Relaxed structures: P-6m2 GaSe(0001) on P21/c Ag2SiS3(10-1)

6 cells of GaSe(0001) on 1 of Ag2SiS3(10-1), with [10-10] along [010]; the film is strained by +2.3% and +1.5% in the plane and −1.1% along its normal. The learned potential PET-MAD placed the film on the substrate, for up to three pairs of terminations. DFT then relaxed up to 6 Å on each side of the interface, with the rest of the substrate held and the rest of the film rigid, and the same atoms of each slab alone.

The interface (24 Ag, 48 Ga, 36 S, 48 Se and 12 Si atoms), relaxed in r2SCAN+rVV10:
168
Lattice="6.6115 0 0 0 11.5389 0 0 0 64.8" pbc="T T F"
S 4.198 0.822 6.64
S 4.877 8.892 6.684
Ag 2.662 9.858 6.761
S 0.827 11.297 7.323
Si 5.295 10.809 7.43
Ag 3.349 1.84 8.706
Ag 3.798 8.373 9.005
Si 0.85 11.022 9.467
S 5.342 10.746 9.662
S 4.996 3.421 9.848
Ag 0.905 3.632 9.781
S 5.479 6.8 10.024
S 1.849 9.319 10.219
S 1.556 1.223 10.445
S 2.246 5.504 10.663
Si 4.414 5.214 10.782
Ag 3.842 0.478 11.203
Ag 0.186 8.002 11.795
Ag 6.21 2.492 11.995
Ag 2.574 9.777 12.636
Si 2.28 5.275 12.852
S 4.436 4.983 12.974
S 4.982 9.268 13.189
S 4.6 1.23 13.409
S 1.294 3.565 13.54
S 1.676 7.066 13.76
S 1.13 11.351 13.975
Si 5.585 11.059 14.097
Ag 5.88 6.557 14.313
Ag 3.083 2.45 15.072
Ag 3.529 8.254 15.167
Ag 0.731 4.146 15.927
Si 1.026 11.183 16.142
S 5.482 10.891 16.265
S 4.935 3.637 16.48
S 5.317 7.139 16.7
S 2.011 9.474 16.83
S 1.629 1.436 17.05
S 2.176 5.721 17.265
Si 4.332 5.429 17.387
Ag 4.037 0.927 17.603
Ag 0.223 8.358 18.363
Ag 6.388 2.624 18.458
Ag 2.574 10.055 19.217
Si 2.28 5.553 19.433
S 4.436 5.261 19.555
S 4.982 9.546 19.77
S 4.6 1.508 19.99
S 1.294 3.843 20.121
S 1.676 7.345 20.341
S 1.13 0.091 20.556
Si 5.585 11.338 20.678
Ag 5.88 6.836 20.894
Ag 2.914 2.604 21.552
Ag 3.486 8.6 21.742
Ag 0.561 4.569 22.348
Si 1.118 11.392 22.752
S 5.552 11.107 22.868
S 4.862 3.859 23.068
S 5.171 7.319 23.292
S 2.152 9.786 23.51
S 1.717 1.648 23.691
Ag 4.24 1.452 23.768
S 2.056 5.899 23.821
Si 4.179 5.618 24.051
Ag 0.412 8.271 24.589
Ag 0.011 3.207 24.786
Si 1.992 5.816 26.04
S 4.156 5.378 26.191
S 0.867 4.269 26.811
S 1.6 7.745 26.758
Ag 5.894 6.889 27.095
Se 5.467 0.007 29.671
Se 2.169 1.924 29.674
Se 5.45 3.838 29.686
Se 2.184 5.766 29.72
Se 5.459 7.687 29.712
Se 2.175 9.639 29.686
Ga 3.261 0.018 30.817
Ga 6.575 1.924 30.799
Ga 3.262 3.83 30.828
Ga 6.575 5.735 30.809
Ga 3.227 7.703 30.824
Ga 6.585 9.649 30.8
Ga 3.266 0.004 33.249
Ga 6.571 1.924 33.241
Ga 6.568 5.767 33.248
Ga 6.567 9.615 33.245
Ga 3.262 3.841 33.254
Ga 3.264 7.697 33.255
Se 5.472 0 34.371
Se 2.166 1.923 34.371
Se 5.472 3.847 34.371
Se 2.166 5.77 34.371
Se 5.472 7.693 34.371
Se 2.166 9.616 34.371
Se 3.262 0.003 37.607
Se 6.568 1.927 37.607
Se 3.262 3.85 37.607
Se 6.568 5.773 37.607
Se 3.262 7.696 37.607
Se 6.568 9.619 37.607
Ga 1.054 0.003 38.732
Ga 4.36 1.927 38.732
Ga 1.054 3.85 38.732
Ga 4.36 5.773 38.732
Ga 1.054 7.696 38.732
Ga 4.36 9.619 38.732
Ga 1.054 0 41.165
Ga 4.36 1.923 41.165
Ga 1.054 3.846 41.165
Ga 4.36 5.769 41.165
Ga 1.054 7.693 41.165
Ga 4.36 9.616 41.165
Se 3.263 0.001 42.291
Se 6.568 1.924 42.291
Se 3.263 3.847 42.291
Se 6.568 5.77 42.291
Se 3.263 7.693 42.291
Se 6.568 9.616 42.291
Se 5.471 0.003 45.528
Se 2.165 1.926 45.528
Se 5.471 3.849 45.528
Se 2.165 5.772 45.528
Se 5.471 7.695 45.528
Se 2.165 9.618 45.528
Ga 3.263 0.003 46.655
Ga 6.568 1.926 46.655
Ga 3.263 3.849 46.655
Ga 6.568 5.772 46.655
Ga 3.263 7.696 46.655
Ga 6.568 9.619 46.655
Ga 3.263 0 49.09
Ga 6.569 1.923 49.09
Ga 3.263 3.846 49.09
Ga 6.569 5.769 49.09
Ga 3.263 7.692 49.09
Ga 6.569 9.616 49.09
Se 5.472 0 50.218
Se 2.166 1.923 50.218
Se 5.472 3.847 50.218
Se 2.166 5.77 50.218
Se 5.472 7.693 50.218
Se 2.166 9.616 50.218
Se 3.262 0.003 53.454
Se 6.568 1.927 53.454
Se 3.262 3.85 53.454
Se 6.568 5.773 53.454
Se 3.262 7.696 53.454
Se 6.568 9.619 53.454
Ga 1.053 0.003 54.581
Ga 4.359 1.926 54.581
Ga 1.053 3.85 54.581
Ga 4.359 5.773 54.581
Ga 1.053 7.696 54.581
Ga 4.359 9.619 54.581
Ga 1.055 -0.001 57.025
Ga 4.36 1.923 57.025
Ga 1.055 3.846 57.025
Ga 4.36 5.769 57.025
Ga 1.055 7.692 57.025
Ga 4.36 9.615 57.025
Se 3.262 0 58.155
Se 6.567 1.923 58.155
Se 3.262 3.846 58.155
Se 6.567 5.769 58.155
Se 3.262 7.693 58.155
Se 6.567 9.616 58.155

The strained slab of P-6m2 GaSe(0001) alone (48 Ga and 48 Se atoms), relaxed in r2SCAN+rVV10:
96
Lattice="6.6115 0 0 0 11.5389 0 0 0 43.2" pbc="T T F"
Se 5.469 0.001 7.357
Se 2.163 1.924 7.357
Se 5.469 3.848 7.357
Se 2.163 5.771 7.357
Se 5.469 7.694 7.357
Se 2.163 9.617 7.357
Ga 3.259 0 8.487
Ga 6.565 1.924 8.487
Ga 3.259 3.847 8.487
Ga 6.565 5.77 8.487
Ga 3.259 7.693 8.487
Ga 6.565 9.616 8.487
Ga 3.265 0 10.929
Ga 6.571 1.923 10.929
Ga 3.265 3.846 10.929
Ga 6.571 5.77 10.929
Ga 3.265 7.693 10.929
Ga 6.571 9.616 10.929
Se 5.473 0.002 12.059
Se 2.167 1.925 12.059
Se 5.473 3.848 12.059
Se 2.167 5.771 12.059
Se 5.473 7.694 12.059
Se 2.167 9.617 12.059
Se 3.264 0.005 15.295
Se 6.569 1.928 15.295
Se 3.264 3.851 15.295
Se 6.569 5.774 15.295
Se 3.264 7.697 15.295
Se 6.569 9.62 15.295
Ga 1.056 0.005 16.419
Ga 4.361 1.928 16.419
Ga 1.056 3.851 16.419
Ga 4.361 5.774 16.419
Ga 1.056 7.697 16.419
Ga 4.361 9.621 16.419
Ga 1.056 0.001 18.853
Ga 4.362 1.924 18.853
Ga 1.056 3.848 18.853
Ga 4.362 5.771 18.853
Ga 1.056 7.694 18.853
Ga 4.362 9.617 18.853
Se 3.264 0.002 19.979
Se 6.57 1.925 19.979
Se 3.264 3.848 19.979
Se 6.57 5.771 19.979
Se 3.264 7.694 19.979
Se 6.57 9.618 19.979
Se 5.472 0.004 23.216
Se 2.167 1.927 23.216
Se 5.472 3.85 23.216
Se 2.167 5.773 23.216
Se 5.472 7.697 23.216
Se 2.167 9.62 23.216
Ga 3.264 0.004 24.343
Ga 6.57 1.927 24.343
Ga 3.264 3.851 24.343
Ga 6.57 5.774 24.343
Ga 3.264 7.697 24.343
Ga 6.57 9.62 24.343
Ga 3.264 0.001 26.778
Ga 6.57 1.924 26.778
Ga 3.264 3.848 26.778
Ga 6.57 5.771 26.778
Ga 3.264 7.694 26.778
Ga 6.57 9.617 26.778
Se 5.473 0.002 27.906
Se 2.167 1.925 27.906
Se 5.473 3.848 27.906
Se 2.167 5.771 27.906
Se 5.473 7.694 27.906
Se 2.167 9.617 27.906
Se 3.264 0.005 31.142
Se 6.569 1.928 31.142
Se 3.264 3.851 31.142
Se 6.569 5.774 31.142
Se 3.264 7.697 31.142
Se 6.569 9.62 31.142
Ga 1.055 0.004 32.269
Ga 4.36 1.928 32.269
Ga 1.055 3.851 32.269
Ga 4.36 5.774 32.269
Ga 1.055 7.697 32.269
Ga 4.36 9.62 32.269
Ga 1.056 0.001 34.713
Ga 4.362 1.924 34.713
Ga 1.056 3.847 34.713
Ga 4.362 5.77 34.713
Ga 1.056 7.693 34.713
Ga 4.362 9.616 34.713
Se 3.263 0.001 35.843
Se 6.569 1.925 35.843
Se 3.263 3.848 35.843
Se 6.569 5.771 35.843
Se 3.263 7.694 35.843
Se 6.569 9.617 35.843

The interface (24 Ag, 48 Ga, 36 S, 48 Se and 12 Si atoms), relaxed in r2SCAN+rVV10:
168
Lattice="6.6115 0 0 0 11.5389 0 0 0 64.8" pbc="T T F"
S 4.198 0.822 6.627
S 4.877 8.892 6.671
Ag 2.662 9.858 6.748
S 0.827 11.297 7.311
Si 5.295 10.809 7.417
Ag 3.349 1.84 8.693
Ag 3.798 8.373 8.992
Si 0.85 11.022 9.454
S 5.342 10.746 9.649
S 4.996 3.421 9.835
Ag 0.905 3.632 9.768
S 5.479 6.8 10.012
S 1.849 9.319 10.206
S 1.556 1.223 10.432
S 2.246 5.504 10.65
Si 4.414 5.214 10.77
Ag 3.842 0.478 11.19
Ag 0.186 8.002 11.782
Ag 6.21 2.492 11.982
Ag 2.574 9.777 12.623
Si 2.28 5.275 12.839
S 4.436 4.983 12.961
S 4.982 9.268 13.176
S 4.6 1.23 13.396
S 1.294 3.565 13.527
S 1.676 7.066 13.747
S 1.13 11.351 13.962
Si 5.585 11.059 14.084
Ag 5.88 6.557 14.3
Ag 3.083 2.45 15.059
Ag 3.529 8.254 15.154
Ag 0.731 4.146 15.914
Si 1.026 11.183 16.13
S 5.482 10.891 16.252
S 4.935 3.637 16.467
S 5.317 7.139 16.687
S 2.011 9.474 16.817
S 1.629 1.436 17.038
S 2.176 5.721 17.253
Si 4.332 5.429 17.375
Ag 4.037 0.927 17.591
Ag 6.388 2.624 18.445
Ag 0.223 8.358 18.35
Ag 2.574 10.055 19.204
Si 2.28 5.553 19.42
S 4.436 5.261 19.543
S 4.982 9.546 19.758
S 4.6 1.508 19.978
S 1.294 3.843 20.108
S 1.676 7.345 20.328
S 1.13 0.091 20.543
Si 5.585 11.338 20.666
Ag 5.88 6.836 20.881
Ag 2.924 2.621 21.543
Ag 3.485 8.599 21.733
Ag 0.563 4.561 22.339
Si 1.118 11.392 22.739
S 5.552 11.104 22.855
S 4.864 3.851 23.061
S 5.172 7.315 23.282
S 2.154 9.789 23.501
S 1.712 1.652 23.674
Ag 4.228 1.438 23.757
S 2.058 5.889 23.814
Si 4.183 5.612 24.041
Ag 0.423 8.26 24.575
Ag 0.005 3.207 24.785
Si 1.999 5.804 26.034
S 4.164 5.369 26.181
S 0.88 4.254 26.809
S 1.605 7.732 26.752
Ag 5.906 6.863 27.096
Se 2.208 1.868 29.682
Se 5.489 3.781 29.694
Se 2.223 5.712 29.725
Se 5.496 7.63 29.724
Se 2.214 9.583 29.697
Se 5.506 11.489 29.681
Ga 0.003 1.868 30.809
Ga 3.3 3.776 30.836
Ga 0.003 5.678 30.817
Ga 3.265 7.646 30.835
Ga 0.012 9.593 30.81
Ga 3.301 11.5 30.826
Ga 6.61 1.866 33.25
Ga 3.302 3.784 33.262
Ga 6.608 5.71 33.257
Ga 3.303 7.64 33.264
Ga 6.606 9.558 33.255
Ga 3.306 11.486 33.258
Se 2.205 1.866 34.38
Se 5.511 3.79 34.38
Se 2.205 5.713 34.38
Se 5.511 7.636 34.38
Se 2.205 9.559 34.38
Se 5.511 11.482 34.38
Se 4.414 1.869 37.616
Se 1.108 3.792 37.616
Se 4.414 5.715 37.616
Se 1.108 7.638 37.616
Se 4.414 9.561 37.616
Se 1.108 11.484 37.616
Ga 2.205 1.869 38.743
Ga 5.511 3.792 38.743
Ga 2.205 5.715 38.743
Ga 5.511 7.638 38.743
Ga 2.205 9.562 38.743
Ga 5.511 11.485 38.743
Ga 2.206 1.866 41.178
Ga 5.512 3.789 41.178
Ga 2.206 5.712 41.178
Ga 5.512 7.635 41.178
Ga 2.206 9.558 41.178
Ga 5.512 11.482 41.178
Se 4.415 1.866 42.307
Se 1.109 3.789 42.307
Se 4.415 5.713 42.307
Se 1.109 7.636 42.307
Se 4.415 9.559 42.307
Se 1.109 11.482 42.307
Se 2.205 1.869 45.542
Se 5.511 3.792 45.542
Se 2.205 5.716 45.542
Se 5.511 7.639 45.542
Se 2.205 9.562 45.542
Se 5.511 11.485 45.542
Ga 6.609 1.869 46.667
Ga 3.303 3.793 46.667
Ga 6.609 5.716 46.667
Ga 3.303 7.639 46.667
Ga 6.609 9.562 46.667
Ga 3.303 11.485 46.667
Ga 6.609 1.866 49.101
Ga 3.303 3.789 49.101
Ga 6.609 5.712 49.101
Ga 3.303 7.635 49.101
Ga 6.609 9.559 49.101
Ga 3.303 11.482 49.101
Se 2.205 1.866 50.227
Se 5.511 3.79 50.227
Se 2.205 5.713 50.227
Se 5.511 7.636 50.227
Se 2.205 9.559 50.227
Se 5.511 11.482 50.227
Se 4.414 1.869 53.463
Se 1.108 3.792 53.463
Se 4.414 5.715 53.463
Se 1.108 7.638 53.463
Se 4.414 9.561 53.463
Se 1.108 11.484 53.463
Ga 2.204 1.868 54.591
Ga 5.51 3.792 54.591
Ga 2.204 5.715 54.591
Ga 5.51 7.638 54.591
Ga 2.204 9.561 54.591
Ga 5.51 11.484 54.591
Ga 2.207 1.865 57.035
Ga 5.513 3.788 57.035
Ga 2.207 5.711 57.035
Ga 5.513 7.634 57.035
Ga 2.207 9.557 57.035
Ga 5.513 11.481 57.035
Se 4.414 1.866 58.166
Se 1.108 3.789 58.166
Se 4.414 5.712 58.166
Se 1.108 7.635 58.166
Se 4.414 9.558 58.166
Se 1.108 11.481 58.166

The strained slab of P-6m2 GaSe(0001) alone (48 Ga and 48 Se atoms), relaxed in r2SCAN+rVV10:
96
Lattice="6.6115 0 0 0 11.5389 0 0 0 43.2" pbc="T T F"
Se 2.204 1.864 7.357
Se 5.51 3.787 7.357
Se 2.204 5.71 7.357
Se 5.51 7.633 7.357
Se 2.204 9.557 7.357
Se 5.51 11.48 7.357
Ga 6.606 1.863 8.486
Ga 3.301 3.786 8.486
Ga 6.606 5.709 8.486
Ga 3.301 7.633 8.486
Ga 6.606 9.556 8.486
Ga 3.301 11.479 8.486
Ga 0 1.863 10.927
Ga 3.306 3.786 10.927
Ga 0 5.709 10.927
Ga 3.306 7.632 10.927
Ga 0 9.555 10.927
Ga 3.306 11.478 10.927
Se 2.208 1.864 12.057
Se 5.514 3.787 12.057
Se 2.208 5.71 12.057
Se 5.514 7.633 12.057
Se 2.208 9.557 12.057
Se 5.514 11.48 12.057
Se 4.417 1.866 15.294
Se 1.111 3.789 15.294
Se 4.417 5.713 15.294
Se 1.111 7.636 15.294
Se 4.417 9.559 15.294
Se 1.111 11.482 15.294
Ga 2.208 1.866 16.421
Ga 5.514 3.789 16.421
Ga 2.208 5.713 16.421
Ga 5.514 7.636 16.421
Ga 2.208 9.559 16.421
Ga 5.514 11.482 16.421
Ga 2.209 1.863 18.856
Ga 5.515 3.786 18.856
Ga 2.209 5.71 18.856
Ga 5.515 7.633 18.856
Ga 2.209 9.556 18.856
Ga 5.515 11.479 18.856
Se 4.418 1.864 19.984
Se 1.112 3.787 19.984
Se 4.418 5.71 19.984
Se 1.112 7.633 19.984
Se 4.418 9.556 19.984
Se 1.112 11.479 19.984
Se 2.208 1.867 23.22
Se 5.514 3.79 23.22
Se 2.208 5.713 23.22
Se 5.514 7.636 23.22
Se 2.208 9.559 23.22
Se 5.514 11.483 23.22
Ga 0 1.867 24.345
Ga 3.306 3.79 24.345
Ga 0 5.713 24.345
Ga 3.306 7.636 24.345
Ga 0 9.559 24.345
Ga 3.306 11.483 24.345
Ga 0 1.863 26.778
Ga 3.306 3.786 26.778
Ga 0 5.71 26.778
Ga 3.306 7.633 26.778
Ga 0 9.556 26.778
Ga 3.306 11.479 26.778
Se 2.208 1.864 27.904
Se 5.514 3.787 27.904
Se 2.208 5.71 27.904
Se 5.514 7.633 27.904
Se 2.208 9.557 27.904
Se 5.514 11.48 27.904
Se 4.417 1.866 31.141
Se 1.111 3.789 31.141
Se 4.417 5.713 31.141
Se 1.111 7.636 31.141
Se 4.417 9.559 31.141
Se 1.111 11.482 31.141
Ga 2.208 1.866 32.268
Ga 5.513 3.789 32.268
Ga 2.208 5.712 32.268
Ga 5.513 7.635 32.268
Ga 2.208 9.559 32.268
Ga 5.513 11.482 32.268
Ga 2.21 1.862 34.712
Ga 5.516 3.785 34.712
Ga 2.21 5.709 34.712
Ga 5.516 7.632 34.712
Ga 2.21 9.555 34.712
Ga 5.516 11.478 34.712
Se 4.417 1.863 35.843
Se 1.111 3.786 35.843
Se 4.417 5.709 35.843
Se 1.111 7.633 35.843
Se 4.417 9.556 35.843
Se 1.111 11.479 35.843
